Relaxed structures from a DFT study of Si on Ge's site next to interstitial H in Ge (Fd-3m); at the measured lattice

They can include metastable forms, forms that only their symmetry keeps from distorting, and reference structures, such as a clean host or a free molecule. Many lattices were held, and may come from another functional. Learned potentials proposed many of the starting structures, and made any amorphous part.

A supercell with the defect (215 Ge, 1 H and 1 Si atoms, charge -1), relaxed in r2SCAN:
217
Lattice="-16.9712 0.0001 0 -0.0001 16.9732 0 0 0 -16.9735" pbc="T T T"
Ge -16.26 0.706 -16.294
Ge -10.604 0.712 -16.269
Ge -4.952 0.7 -16.268
Ge -7.78 3.537 -16.265
Ge -2.122 3.54 -16.293
Ge -10.624 6.359 -16.26
Ge -4.94 6.361 -16.262
Ge -13.442 9.177 -16.26
Ge -7.786 9.186 -16.264
Ge -2.116 9.196 -16.269
Ge -16.263 12.021 -16.265
Ge -10.615 12.015 -16.264
Ge -4.953 12.018 -16.265
Ge -7.783 14.849 -16.265
Ge -2.129 14.85 -16.268
Ge -13.439 14.861 -16.263
Ge -13.494 3.569 -16.208
Ge -16.231 6.307 -16.208
Ge -12.024 2.132 -14.872
Ge -6.358 2.125 -14.856
Ge -0.723 2.106 -14.909
Ge -9.198 4.95 -14.851
Ge -3.519 4.95 -14.851
Ge -6.362 7.778 -14.854
Ge -0.697 7.776 -14.872
Ge -14.85 10.603 -14.851
Ge -9.205 10.596 -14.85
Ge -3.533 10.608 -14.853
Ge -12.023 13.439 -14.854
Ge -6.376 13.425 -14.852
Ge -0.704 13.443 -14.855
Ge -14.85 16.283 -14.852
Ge -9.193 16.269 -14.853
Ge -12.048 7.753 -14.836
Ge -3.549 16.253 -14.849
Ge -15.028 4.772 -14.674
Ge -2.126 0.702 -13.466
Ge -13.494 6.307 -13.47
Ge -13.408 0.706 -13.441
Ge -7.776 0.71 -13.439
Ge -10.618 3.535 -13.437
Ge -4.942 3.535 -13.437
Ge -7.78 6.363 -13.438
Ge -2.122 6.393 -13.441
Ge -16.265 9.183 -13.437
Ge -10.621 9.179 -13.44
Ge -4.958 9.199 -13.436
Ge -13.437 12.021 -13.438
Ge -7.791 12.011 -13.438
Ge -2.119 12.025 -13.439
Ge -10.602 14.844 -13.436
Ge -4.963 14.839 -13.442
Ge -16.264 14.859 -13.437
Si -16.566 3.234 -13.135
H -0.501 2.329 -12.229
Ge -14.792 2.106 -12.007
Ge -9.192 2.127 -12.028
Ge -3.515 2.129 -12.03
Ge -12.024 4.971 -12.033
Ge -6.358 4.954 -12.027
Ge -0.723 5.009 -12.008
Ge -14.829 7.776 -12.033
Ge -9.189 7.785 -12.026
Ge -3.544 7.789 -12.024
Ge -12.015 10.612 -12.026
Ge -6.365 10.617 -12.023
Ge -0.702 10.609 -12.028
Ge -14.846 13.443 -12.026
Ge -9.185 13.437 -12.023
Ge -3.53 13.445 -12.026
Ge -12.012 16.258 -12.023
Ge -6.356 16.272 -12.026
Ge -0.7 16.286 -12.03
Ge -16.235 0.702 -10.603
Ge -10.605 0.708 -10.609
Ge -4.938 0.718 -10.619
Ge -13.409 3.54 -10.608
Ge -7.776 3.537 -10.611
Ge -2.126 3.565 -10.604
Ge -16.26 6.393 -10.607
Ge -10.605 6.368 -10.614
Ge -4.951 6.366 -10.601
Ge -13.432 9.196 -10.613
Ge -7.778 9.198 -10.608
Ge -2.121 9.197 -10.609
Ge -16.263 12.025 -10.61
Ge -10.603 12.023 -10.608
Ge -4.945 12.028 -10.61
Ge -13.434 14.85 -10.601
Ge -7.773 14.856 -10.61
Ge -2.11 14.863 -10.619
Ge -12.012 2.122 -9.186
Ge -6.356 2.125 -9.2
Ge -0.7 2.129 -9.215
Ge -3.549 4.948 -9.181
Ge -14.85 4.95 -9.211
Ge -9.193 4.951 -9.197
Ge -12.019 7.782 -9.198
Ge -6.367 7.782 -9.194
Ge -0.707 7.789 -9.186
Ge -14.849 10.608 -9.196
Ge -9.191 10.609 -9.192
Ge -3.535 10.611 -9.195
Ge -12.018 13.434 -9.194
Ge -6.358 13.443 -9.197
Ge -0.704 13.445 -9.199
Ge -14.852 16.253 -9.181
Ge -9.19 16.267 -9.195
Ge -3.526 16.276 -9.204
Ge -13.434 0.7 -7.778
Ge -7.773 0.709 -7.785
Ge -2.11 0.718 -7.791
Ge -16.264 3.536 -7.787
Ge -10.602 3.534 -7.772
Ge -4.963 3.54 -7.767
Ge -13.439 6.361 -7.789
Ge -7.783 6.364 -7.777
Ge -2.129 6.366 -7.778
Ge -16.266 9.199 -7.771
Ge -10.609 9.192 -7.776
Ge -4.951 9.193 -7.779
Ge -13.436 12.018 -7.776
Ge -7.776 12.025 -7.78
Ge -2.12 12.028 -7.784
Ge -16.26 14.839 -7.767
Ge -10.607 14.851 -7.779
Ge -4.942 14.86 -7.788
Ge -14.846 2.125 -6.371
Ge -9.185 2.122 -6.365
Ge -3.53 2.125 -6.373
Ge -12.023 4.953 -6.367
Ge -6.376 4.95 -6.353
Ge -0.704 4.954 -6.371
Ge -14.847 7.778 -6.367
Ge -9.196 7.777 -6.361
Ge -3.536 7.782 -6.362
Ge -12.023 10.604 -6.361
Ge -6.364 10.609 -6.365
Ge -0.707 10.616 -6.365
Ge -14.85 13.425 -6.353
Ge -9.192 13.437 -6.365
Ge -3.533 13.443 -6.371
Ge -12.018 16.266 -6.362
Ge -6.358 16.269 -6.371
Ge -0.704 16.271 -6.372
Ge -16.262 0.709 -4.953
Ge -10.603 0.707 -4.951
Ge -4.945 0.709 -4.956
Ge -2.119 3.537 -4.953
Ge -2.122 9.198 -4.951
Ge -4.949 12.025 -4.953
Ge -7.776 14.852 -4.953
Ge -2.12 14.856 -4.956
Ge -13.437 3.537 -4.949
Ge -7.791 3.537 -4.938
Ge -16.263 6.363 -4.949
Ge -10.615 6.363 -4.943
Ge -4.953 6.364 -4.946
Ge -13.438 9.186 -4.943
Ge -7.781 9.192 -4.948
Ge -16.264 12.011 -4.938
Ge -10.609 12.02 -4.948
Ge -13.437 14.848 -4.946
Ge -12.015 2.124 -3.54
Ge -6.364 2.122 -3.544
Ge -0.702 2.127 -3.537
Ge -14.85 4.95 -3.53
Ge -9.205 4.949 -3.524
Ge -3.533 4.951 -3.535
Ge -12.029 7.771 -3.525
Ge -6.368 7.777 -3.532
Ge -0.705 7.785 -3.54
Ge -14.851 10.596 -3.524
Ge -9.196 10.604 -3.532
Ge -3.537 10.609 -3.537
Ge -12.023 13.433 -3.532
Ge -6.364 13.437 -3.537
Ge -0.707 13.437 -3.544
Ge -14.849 16.269 -3.535
Ge -9.191 16.264 -3.537
Ge -3.535 16.268 -3.539
Ge -13.432 0.712 -2.124
Ge -7.778 0.707 -2.126
Ge -2.121 0.708 -2.124
Ge -16.265 3.535 -2.111
Ge -10.622 3.538 -2.107
Ge -4.958 3.534 -2.126
Ge -13.442 6.359 -2.105
Ge -7.786 6.362 -2.114
Ge -2.116 6.368 -2.124
Ge -16.262 9.179 -2.107
Ge -10.613 9.187 -2.115
Ge -4.953 9.191 -2.12
Ge -13.438 12.015 -2.114
Ge -7.781 12.02 -2.12
Ge -2.122 12.023 -2.126
Ge -16.266 14.843 -2.126
Ge -10.609 14.848 -2.12
Ge -4.951 14.851 -2.122
Ge -14.829 2.132 -0.704
Ge -9.189 2.125 -0.713
Ge -3.543 2.122 -0.716
Ge -12.048 4.935 -0.681
Ge -6.362 4.953 -0.705
Ge -0.696 4.971 -0.704
Ge -14.866 7.753 -0.681
Ge -9.204 7.771 -0.699
Ge -3.531 7.782 -0.709
Ge -12.029 10.597 -0.699
Ge -6.368 10.604 -0.705
Ge -0.704 10.612 -0.713
Ge -14.847 13.439 -0.706
Ge -9.197 13.433 -0.705
Ge -3.536 13.434 -0.71
Ge -12.019 16.271 -0.71
Ge -6.368 16.266 -0.71
Ge -0.707 16.258 -0.717
